Relaxed structures: P42/mnm MgF2(100) on P4/nmm LaSF(001)

6 cells of MgF2(100) on 5 of LaSF(001), with [010] along [120]; the film is strained by −0.5% and −1.6% in the plane and +1.3% along its normal. The learned potential PET-MAD placed the film on the substrate, for up to three pairs of terminations. DFT then relaxed up to 6 Å on each side of the interface, with the rest of the substrate held and the rest of the film rigid, and the same atoms of each slab alone.

The interface (126 F, 30 La, 48 Mg and 30 S atoms), relaxed in r2SCAN+rVV10:
234
Lattice="4.0386 8.0772 0 -8.0772 4.0386 0 0 0 51.84" pbc="T T F"
S -6.056 4.04 6.559
S -2.017 4.04 6.559
S -6.056 8.078 6.559
S -2.017 8.078 6.559
S 2.022 8.078 6.559
La 0.004 2.014 7.454
La -4.034 6.053 7.454
La 0.004 6.053 7.454
La -4.034 10.092 7.454
La 0.004 10.092 7.454
F -2.017 2.016 9.069
F -4.033 4.034 9.071
F 0.006 4.034 9.071
F -6.055 6.054 9.069
F -2.017 6.054 9.069
F 2.022 6.054 9.069
F -4.033 8.072 9.071
F 0.006 8.072 9.071
F -2.017 10.093 9.069
F -4.033 12.111 9.071
La -6.056 4.037 10.675
La -2.017 4.037 10.675
La -6.056 8.076 10.675
La -2.017 8.076 10.675
La 2.022 8.076 10.675
S -4.039 2.019 11.499
S 0 2.019 11.499
S -4.039 6.058 11.499
S 0 6.058 11.499
S -4.039 10.097 11.499
S -6.058 4.039 13.604
S -2.019 4.039 13.604
S 2.019 4.039 13.604
S -2.019 8.077 13.604
S 2.019 8.077 13.604
La -4.039 2.019 14.427
La 0 2.019 14.427
La -4.039 6.058 14.427
La 0 6.058 14.427
La -4.039 10.097 14.427
F 0 0 16.018
F -2.019 2.019 16.018
F -4.039 4.039 16.018
F 0 4.039 16.018
F -6.058 6.058 16.018
F -2.019 6.058 16.018
F 2.019 6.058 16.018
F -4.039 8.077 16.018
F 0 8.077 16.018
F -2.019 10.096 16.018
La -6.058 4.039 17.609
La -2.019 4.039 17.609
La 2.019 4.039 17.609
La -2.019 8.077 17.609
La 2.019 8.077 17.609
S -4.039 2.019 18.431
S 0 2.019 18.431
S -4.039 6.058 18.431
S 0 6.058 18.431
S -4.039 10.097 18.431
S -6.058 4.039 20.537
S -2.019 4.039 20.537
S 2.019 4.039 20.537
S -2.019 8.077 20.537
S 2.019 8.077 20.537
La 0.003 6.042 21.312
La 0.034 2.027 21.409
La -4.058 6.046 21.359
La -4.038 10.108 21.356
La -0.015 10.093 21.369
F -2.03 2.04 22.898
F -6 6.071 22.916
F 0.003 7.932 22.92
F -2.046 10.099 22.895
F -4.02 12.092 22.942
F -4.043 4.039 22.975
F -0.005 4.206 23
F -2.023 6.029 23.021
F 2.003 6.038 23.037
F -4.07 8.074 22.957
La -2.04 8.068 24.439
La -2.06 4.008 24.517
La 2.025 8.09 24.478
La -6.001 8.128 24.643
La -6.017 4.01 24.703
S 0.06 2.145 25.08
S -0.042 9.914 25.22
S -3.938 10.119 25.379
S -4.134 6.035 25.493
S -0.022 6.201 25.849
F -1.924 3.134 26.802
F -2.47 7.962 26.849
F 2.31 8.205 26.849
F -7.141 4.515 27.081
F -5.653 8.72 27.122
F -4.751 3.692 27.215
Mg -0.527 1.747 27.491
Mg 1.722 6.44 27.818
Mg -3.778 9.084 27.801
Mg -1.01 7.814 28.013
Mg -5.679 5.095 28.119
Mg -3.076 3.751 28.165
F -6.782 6.571 28.668
F 0.702 7.861 28.814
F -2.006 9.313 28.824
F -4.624 10.575 28.767
F -3.934 5.302 28.93
F -1.402 3.849 29.055
F -1 1.108 29.29
F 1.019 5.286 29.324
F -4.315 7.899 29.312
F -3.688 2.427 29.394
F -1.639 6.589 29.36
F -6.3 3.923 29.539
Mg -6.136 7.772 30.157
Mg -0.699 5.069 30.307
Mg -3.386 6.481 30.341
Mg 1.331 9.078 30.297
Mg -1.397 10.43 30.322
Mg -4.067 11.78 30.268
F -5.189 6.289 31.148
F 0.268 3.595 31.207
F 2.26 7.603 31.176
F -0.441 8.932 31.183
F -3.148 10.297 31.197
F -2.462 4.999 31.26
F -2.124 2.234 31.708
F -4.807 3.565 31.737
F -7.533 4.918 31.726
F -0.1 6.29 31.718
F -2.788 7.655 31.729
F -5.485 8.971 31.67
Mg -0.371 2.379 32.629
Mg -3.064 3.725 32.629
Mg -5.756 5.072 32.629
Mg 1.648 6.418 32.629
Mg -1.044 7.764 32.629
Mg -3.737 9.11 32.629
F -1.315 3.853 33.543
F -4.008 5.199 33.543
F -6.7 6.545 33.543
F 0.704 7.892 33.543
F -1.988 9.238 33.543
F -4.681 10.584 33.543
F -0.98 1.163 34.038
F -3.673 2.509 34.038
F -6.365 3.855 34.038
F 1.039 5.201 34.038
F -1.653 6.548 34.038
F -4.346 7.894 34.038
Mg -0.71 5.072 34.951
Mg -3.402 6.419 34.951
Mg -6.095 7.765 34.951
Mg 1.31 9.111 34.951
Mg -1.383 10.457 34.951
Mg -4.075 11.803 34.951
F 0.234 3.598 35.866
F -2.458 4.944 35.866
F -5.151 6.29 35.866
F 2.253 7.637 35.866
F -0.439 8.983 35.866
F -3.131 10.329 35.866
F -2.12 2.251 36.361
F -4.813 3.597 36.361
F -7.505 4.943 36.361
F -0.101 6.289 36.361
F -2.794 7.635 36.361
F -5.486 8.982 36.361
Mg -0.371 2.379 37.275
Mg -3.064 3.725 37.275
Mg -5.756 5.072 37.275
Mg 1.648 6.418 37.275
Mg -1.044 7.764 37.275
Mg -3.737 9.11 37.275
F -1.315 3.853 38.189
F -4.008 5.199 38.189
F -6.7 6.545 38.189
F 0.704 7.892 38.189
F -1.988 9.238 38.189
F -4.681 10.584 38.189
F -0.98 1.163 38.684
F -3.673 2.509 38.684
F -6.365 3.855 38.684
F 1.039 5.201 38.684
F -1.653 6.548 38.684
F -4.346 7.894 38.684
Mg -0.71 5.072 39.597
Mg -3.402 6.419 39.597
Mg -6.095 7.765 39.597
Mg 1.31 9.111 39.597
Mg -1.383 10.457 39.597
Mg -4.075 11.803 39.597
F 0.224 3.573 40.492
F -2.469 4.919 40.492
F -5.161 6.265 40.492
F 2.243 7.612 40.492
F -0.449 8.958 40.492
F -3.142 10.304 40.492
F -2.135 2.22 41.053
F -4.827 3.566 41.053
F -7.52 4.912 41.053
F -0.115 6.259 41.053
F -2.808 7.605 41.053
F -5.5 8.951 41.053
Mg -0.37 2.384 41.936
Mg -3.062 3.731 41.936
Mg -5.754 5.077 41.936
Mg 1.65 6.423 41.936
Mg -1.043 7.769 41.936
Mg -3.735 9.115 41.936
F -1.284 3.919 42.8
F -3.977 5.265 42.8
F -6.669 6.611 42.8
F 0.735 7.958 42.8
F -1.957 9.304 42.8
F -4.65 10.65 42.8
F -0.924 1.276 43.463
F -3.616 2.623 43.463
F -6.308 3.969 43.463
F 1.096 5.315 43.463
F -1.597 6.661 43.463
F -4.289 8.008 43.463
Mg -0.731 5.026 44.298
Mg -3.423 6.372 44.298
Mg -6.116 7.718 44.298
Mg 1.288 9.065 44.298
Mg -1.404 10.411 44.298
Mg -4.096 11.757 44.298
F 0.338 3.799 45.277
F -2.354 5.146 45.277
F -5.046 6.492 45.277
F 2.358 7.838 45.277
F -0.335 9.184 45.277
F -3.027 10.53 45.277

The strained slab of P42/mnm MgF2(100) alone (96 F and 48 Mg atoms), relaxed in r2SCAN+rVV10:
144
Lattice="4.0386 8.0772 0 -8.0772 4.0386 0 0 0 32" pbc="T T F"
F -2.033 2.42 6.858
F -4.726 3.766 6.858
F -7.418 5.112 6.858
F -0.014 6.458 6.858
F -2.706 7.804 6.858
F -5.398 9.15 6.858
Mg -0.401 2.319 7.812
Mg -3.093 3.665 7.812
Mg -5.785 5.011 7.812
Mg 1.619 6.357 7.812
Mg -1.073 7.704 7.812
Mg -3.766 9.05 7.812
F -1.265 3.957 8.646
F -3.957 5.303 8.646
F -6.649 6.649 8.646
F 0.755 7.995 8.646
F -1.938 9.341 8.646
F -4.63 10.687 8.646
F -0.953 1.215 9.313
F -3.645 2.561 9.313
F -6.338 3.908 9.313
F 1.067 5.254 9.313
F -1.626 6.6 9.313
F -4.318 7.946 9.313
Mg -0.711 5.065 10.168
Mg -3.403 6.411 10.168
Mg -6.095 7.757 10.168
Mg 1.309 9.104 10.168
Mg -1.384 10.45 10.168
Mg -4.076 11.796 10.168
F 0.216 3.553 11.056
F -2.476 4.899 11.056
F -5.168 6.246 11.056
F 2.235 7.592 11.056
F -0.457 8.938 11.056
F -3.149 10.284 11.056
F -2.138 2.211 11.622
F -4.831 3.557 11.621
F -7.523 4.903 11.622
F -0.119 6.249 11.622
F -2.812 7.596 11.622
F -5.504 8.942 11.622
Mg -0.379 2.365 12.515
Mg -3.071 3.711 12.515
Mg -5.763 5.058 12.515
Mg 1.641 6.404 12.515
Mg -1.052 7.75 12.515
Mg -3.744 9.096 12.515
F -1.322 3.839 13.429
F -4.015 5.185 13.429
F -6.707 6.531 13.429
F 0.697 7.878 13.429
F -1.996 9.224 13.429
F -4.688 10.57 13.429
F -0.988 1.149 13.924
F -3.68 2.495 13.924
F -6.372 3.841 13.924
F 1.032 5.188 13.924
F -1.661 6.534 13.924
F -4.353 7.88 13.924
Mg -0.717 5.058 14.837
Mg -3.409 6.405 14.837
Mg -6.102 7.751 14.837
Mg 1.302 9.097 14.837
Mg -1.39 10.443 14.837
Mg -4.082 11.789 14.837
F 0.227 3.584 15.752
F -2.466 4.93 15.752
F -5.158 6.276 15.752
F 2.246 7.623 15.752
F -0.446 8.969 15.752
F -3.139 10.315 15.752
F -2.128 2.236 16.247
F -4.82 3.583 16.247
F -7.512 4.929 16.247
F -0.108 6.275 16.247
F -2.801 7.621 16.247
F -5.493 8.967 16.247
Mg -0.379 2.365 17.161
Mg -3.071 3.711 17.161
Mg -5.763 5.058 17.161
Mg 1.641 6.404 17.161
Mg -1.052 7.75 17.161
Mg -3.744 9.096 17.161
F -1.322 3.839 18.075
F -4.015 5.185 18.075
F -6.707 6.531 18.075
F 0.697 7.878 18.075
F -1.996 9.224 18.075
F -4.688 10.57 18.075
F -0.988 1.149 18.571
F -3.68 2.495 18.571
F -6.372 3.841 18.571
F 1.032 5.188 18.571
F -1.661 6.534 18.571
F -4.353 7.88 18.571
Mg -0.717 5.058 19.484
Mg -3.409 6.405 19.484
Mg -6.102 7.751 19.484
Mg 1.302 9.097 19.484
Mg -1.39 10.443 19.484
Mg -4.082 11.789 19.484
F 0.216 3.559 20.379
F -2.476 4.905 20.379
F -5.168 6.251 20.379
F 2.236 7.598 20.379
F -0.457 8.944 20.379
F -3.149 10.29 20.379
F -2.142 2.206 20.939
F -4.834 3.552 20.939
F -7.527 4.899 20.939
F -0.123 6.245 20.939
F -2.815 7.591 20.939
F -5.508 8.937 20.939
Mg -0.377 2.37 21.822
Mg -3.069 3.717 21.822
Mg -5.762 5.063 21.822
Mg 1.643 6.409 21.822
Mg -1.05 7.755 21.822
Mg -3.742 9.101 21.822
F -1.292 3.905 22.686
F -3.984 5.251 22.686
F -6.676 6.597 22.686
F 0.728 7.944 22.686
F -1.965 9.29 22.686
F -4.657 10.636 22.686
F -0.931 1.262 23.349
F -3.623 2.609 23.349
F -6.316 3.955 23.349
F 1.089 5.301 23.349
F -1.604 6.647 23.349
F -4.296 7.993 23.349
Mg -0.738 5.012 24.184
Mg -3.431 6.358 24.184
Mg -6.123 7.704 24.184
Mg 1.281 9.051 24.184
Mg -1.411 10.397 24.184
Mg -4.104 11.743 24.184
F 0.331 3.785 25.163
F -2.361 5.131 25.163
F -5.054 6.478 25.163
F 2.35 7.824 25.163
F -0.342 9.17 25.163
F -3.034 10.516 25.163
